Relaxed structures from a DFT study of these cases:
- the Mn-N pair (Mn on Al's site and interstitial N) in Al (Fm-3m); 108-site supercell
- Mn on Al's site in Al (Fm-3m); 108-site supercell
- interstitial N in Al (Fm-3m); 108-site supercell

They can include metastable forms, forms that only their symmetry keeps from distorting, and reference structures, such as a clean host or a free molecule. Many lattices were held, and may come from another functional. Learned potentials proposed many of the starting structures, and made any amorphous part.

A supercell with Mn in place of Al and interstitial N (107 Al, 1 Mn and 1 N atoms, net moment 3.4 μB), relaxed in r2SCAN:
109
Lattice="0 0 11.9621 11.9621 0 0 0 11.9621 0" pbc="T T T"
Al 3.99 3.989 0
Al 0.002 7.978 0
Al 3.97 7.957 0.005
N 6.952 10.939 1.023
Al 1.986 0.004 1.995
Al 9.979 0.01 1.965
Al 0.004 1.992 1.985
Al 3.979 2.005 1.988
Al 7.985 2.004 1.965
Al 1.984 3.997 2
Al 5.988 3.986 1.987
Al 9.967 3.991 1.985
Al 0.01 5.971 2
Al 3.983 5.968 1.996
Al 7.979 5.973 1.995
Al 5.969 7.929 2.006
Al 1.981 7.971 1.996
Al 9.98 7.966 1.988
Al -0.001 9.975 1.987
Al 3.942 9.956 2.006
Al 5.907 0.077 2.068
Al 8.052 9.894 2.068
Al 0.002 0 3.985
Al 7.979 0.004 4.032
Al 1.985 2.005 3.994
Al 5.987 2.005 3.996
Al 9.973 1.998 3.983
Al 0.002 3.989 3.985
Al 3.98 3.994 3.995
Al 7.975 3.989 3.985
Al 1.99 5.978 3.993
Al 5.979 5.968 3.991
Al 9.979 5.972 3.994
Al 0.007 7.967 3.995
Al 3.972 7.959 4.003
Al 7.969 7.957 4.005
Al 1.981 9.966 3.991
Al 5.969 9.956 4.033
Al 9.98 9.974 3.996
Al 3.97 11.957 4.005
Al 1.986 0.004 5.989
Al 5.98 0.004 5.989
Al 9.977 0.003 5.977
Al 0.005 2 5.978
Al 3.98 2.005 5.99
Al 7.978 2.002 5.977
Al 1.989 3.995 5.986
Al 5.974 3.997 5.991
Al 9.975 3.992 5.978
Al 0.007 5.976 5.986
Al 3.982 5.978 5.984
Al 7.979 5.973 5.989
Al 1.99 7.969 5.984
Al 5.979 7.971 5.994
Al 9.979 7.968 5.99
Al 0.01 9.962 5.991
Al 3.983 9.966 5.994
Al 7.979 9.967 5.989
Al 7.98 0.005 7.949
Al 0.01 0.006 7.965
Al 3.99 0 7.973
Al 1.996 2 7.97
Al 5.99 1.992 7.971
Al 9.973 1.998 7.964
Al 0.004 3.991 7.971
Al 3.989 3.989 7.973
Al 7.981 3.997 7.965
Al 1.989 5.976 7.968
Al 5.974 5.971 7.965
Al 9.975 5.984 7.97
Al 0.002 7.977 7.973
Al 3.98 7.967 7.968
Al 7.975 7.978 7.973
Al 1.984 9.962 7.965
Al 5.988 9.975 7.976
Al 9.967 9.977 7.971
Al 1.998 0.003 9.96
Al 6.01 0.01 9.958
Al 9.973 0.009 9.964
Al 0.01 1.998 9.964
Al 3.991 1.998 9.964
Al 7.984 1.998 9.964
Al 1.996 3.992 9.962
Al 5.99 3.991 9.97
Al 9.973 3.998 9.964
Al 0.005 5.984 9.962
Al 3.98 5.972 9.958
Al 7.978 5.985 9.96
Al 1.985 7.968 9.958
Al 5.987 7.966 9.957
Al 9.973 7.979 9.964
Al 0.004 9.977 9.97
Al 3.979 9.974 9.957
Al 7.985 9.997 9.958
Mn 8.069 0.094 11.868
Al 5.907 9.894 11.885
Al 0.026 0.005 11.957
Al 3.943 0.004 11.958
Al 1.998 2.002 11.959
Al 6.01 2.004 11.952
Al 9.973 1.998 11.953
Al 0.01 3.997 11.956
Al 7.98 4.013 11.957
Al 1.986 5.973 11.958
Al 5.98 5.973 11.958
Al 9.977 5.985 11.959
Al 7.979 7.931 11.958
Al 1.986 9.967 11.958
Al 9.979 9.997 11.952

A supercell with Mn in place of Al and interstitial N (107 Al, 1 Mn and 1 N atoms, net moment 3 μB), relaxed in r2SCAN:
109
Lattice="0 0 11.9621 11.9621 0 0 0 11.9621 0" pbc="T T T"
Al 0.024 0.002 0.009
Al 2 1.993 0.006
Al 5.992 1.956 0.021
Al 9.942 1.968 0.041
Al 0.006 3.993 0.007
Al 3.98 3.994 0.007
Al 7.976 4.011 0.009
Al 1.995 5.982 0.002
Al 5.969 5.985 0.012
Al 9.968 5.987 0.006
Al 0.007 7.967 0.007
Al 3.986 7.973 0.004
Al 7.973 7.952 0.007
Al 1.998 9.956 0.012
Al 5.999 9.986 0.017
Al 9.931 9.98 0.021
Al 3.965 11.96 0.007
Mn 7.948 11.935 0.072
Al 3.985 1.99 1.993
Al 7.968 1.963 1.974
Al 11.957 1.983 1.987
Al 1.996 3.993 1.996
Al 5.979 3.987 1.994
Al 9.958 3.982 1.987
Al 0.006 5.983 1.996
Al 3.98 5.987 2.003
Al 7.967 5.986 2.002
Al 2 7.967 2.003
Al 5.983 7.978 1.988
Al 9.965 7.972 1.993
Al 0 9.966 1.994
Al 3.991 9.97 1.988
Al 7.968 9.985 1.984
Al 1.999 11.954 2.002
Al 5.998 11.955 1.984
Al 9.938 11.955 1.974
Al 2.006 2.003 3.976
Al 5.983 1.985 3.974
Al 9.962 1.987 3.962
Al 0.009 3.996 3.971
Al 3.987 3.99 3.983
Al 7.973 3.99 3.974
Al 2 5.987 3.983
Al 5.972 5.983 3.987
Al 9.978 5.993 3.976
Al 0.003 7.975 3.983
Al 3.983 7.97 3.978
Al 7.969 7.966 3.978
Al 1.996 9.96 3.987
Al 5.975 9.962 3.977
Al 9.96 9.97 3.974
Al 0.002 11.961 3.974
Al 3.979 11.956 3.978
Al 7.968 11.955 3.989
Al 7.968 2.004 5.939
Al 9.978 11.955 5.939
Al 2.002 0.001 5.98
Al 5.966 0.003 5.975
Al 0.021 1.996 5.958
Al 3.981 1.996 5.979
Al 2.006 3.998 5.97
Al 5.969 3.997 5.973
Al 9.971 4.008 5.958
Al 0.01 5.993 5.97
Al 3.987 5.984 5.975
Al 7.976 5.989 5.98
Al 1.997 7.974 5.975
Al 5.969 7.963 5.973
Al 9.97 7.969 5.979
Al 0.009 9.957 5.973
Al 3.976 9.957 5.973
Al 7.978 9.954 5.975
Al 10.061 2.087 7.88
Al 7.902 11.89 7.898
Al 0.041 -0.001 7.969
Al 2.01 2.002 7.97
Al 5.946 1.994 7.978
Al 0.022 4.009 7.975
Al 3.985 3.99 7.98
Al 7.974 4.028 7.969
Al 2.006 5.994 7.97
Al 5.975 5.986 7.979
Al 9.976 5.997 7.97
Al 0.003 7.972 7.98
Al 3.979 7.967 7.972
Al 7.972 7.967 7.977
Al 9.969 9.934 7.978
Al 1.999 9.963 7.979
Al 5.974 9.961 7.989
Al 3.98 11.959 7.977
N 8.99 1.015 8.932
Al 0.037 1.994 9.977
Al 3.987 1.986 9.98
Al 2.004 3.993 9.965
Al 5.988 3.98 9.974
Al 9.969 4.024 9.977
Al 0.005 5.991 9.965
Al 3.979 5.988 9.971
Al 7.973 5.994 9.972
Al 2.001 7.966 9.971
Al 5.986 7.976 9.978
Al 9.961 7.974 9.98
Al 3.989 9.973 9.978
Al 7.966 9.96 10.012
Al 11.955 9.975 9.974
Al 2.006 11.961 9.972
Al 5.973 11.954 10.012
Al 7.919 2.014 10.077
Al 9.989 11.906 10.077

A supercell with Mn in place of Al and interstitial N (107 Al, 1 Mn and 1 N atoms, net moment 2.8 μB), relaxed in r2SCAN:
109
Lattice="0 0 11.9621 11.9621 0 0 0 11.9621 0" pbc="T T T"
Al 0.004 0.001 0.004
Al 3.965 0.006 0.043
Mn 7.981 0.002 0.006
Al 1.985 2.002 0.008
Al 6.008 1.981 0.015
Al 9.944 1.973 0.007
Al 3.989 3.993 0.005
Al 7.985 4.012 0.01
Al 11.96 3.988 0.005
Al 1.984 5.971 0.01
Al 5.981 5.976 0.005
Al 9.97 5.98 0.006
Al 3.993 7.962 0.013
Al 7.983 7.953 0.008
Al 11.952 7.968 0.009
Al 1.979 9.971 0.014
Al 6.018 9.99 0.042
Al 9.944 10.003 0.005
Al 1.99 0 2.001
Al 6.014 0.005 1.976
Al 9.941 0.006 1.967
Al 3.998 1.991 1.992
Al 7.982 1.973 1.97
Al 11.951 1.991 1.986
Al 1.989 3.99 1.999
Al 5.996 3.989 1.995
Al 9.968 3.986 1.993
Al 3.98 5.971 2.009
Al 7.98 5.98 1.996
Al 11.956 5.975 2.003
Al 1.984 7.962 2.007
Al 5.989 7.981 1.992
Al 9.963 7.979 1.988
Al 3.994 9.973 1.996
Al 7.98 10.003 1.97
Al 11.943 9.972 1.995
Al 3.987 0.002 3.974
Al 7.979 0.001 3.991
Al 11.949 0.007 3.974
Al 1.983 2.009 3.98
Al 5.99 1.99 3.971
Al 9.96 1.991 3.976
Al 3.983 3.995 3.978
Al 7.98 3.988 3.985
Al 11.955 3.992 3.98
Al 1.988 5.979 3.988
Al 5.983 5.97 3.979
Al 9.977 5.975 3.981
Al 3.991 7.971 3.979
Al 7.983 7.968 3.977
Al 11.958 7.971 3.983
Al 1.989 9.963 3.982
Al 5.992 9.977 3.966
Al 9.97 9.972 3.968
Al 5.988 0.004 5.944
Al 3.984 9.961 5.941
Al 9.975 0 5.978
Al 3.991 2.007 5.972
Al 7.983 2.002 5.972
Al 11.955 2.009 5.97
Al 1.984 3.997 5.971
Al 5.977 3.996 5.979
Al 9.974 3.99 5.977
Al 0.001 5.979 5.975
Al 3.987 5.974 5.975
Al 7.985 5.971 5.971
Al 1.986 7.965 5.973
Al 5.975 7.961 5.966
Al 9.981 7.962 5.971
Al 7.989 9.971 5.966
Al 11.957 9.963 5.977
Al 1.981 11.96 5.968
Al 3.921 0.064 7.908
Al 6.063 9.9 7.906
Al 8.018 0.006 7.953
Al 11.949 0.002 7.975
Al 1.984 2.007 7.978
Al 5.998 2.025 7.981
Al 9.967 1.991 7.985
Al 3.988 3.997 7.976
Al 7.98 3.993 7.976
Al 11.953 3.995 7.971
Al 1.988 5.974 7.974
Al 5.98 5.969 7.971
Al 9.983 5.971 7.967
Al 3.982 7.933 7.969
Al 7.988 7.962 7.98
Al 11.954 7.971 7.979
Al 1.954 9.961 7.971
Al 9.971 9.973 7.982
N 5.001 10.967 8.988
Al 1.956 0.004 9.975
Al 9.95 0.005 10.001
Al 3.993 2.025 9.985
Al 7.99 1.981 9.996
Al 11.946 1.99 9.978
Al 1.991 3.996 9.964
Al 5.994 3.989 9.982
Al 9.97 3.989 9.984
Al 3.983 5.969 9.967
Al 7.98 5.976 9.968
Al 11.954 5.97 9.97
Al 5.995 7.942 9.982
Al 1.979 7.961 9.962
Al 9.967 7.981 9.977
Al 8.017 9.99 10.005
Al 11.941 9.977 9.979
Al 6.079 0.07 10.066
Al 3.918 9.9 10.051
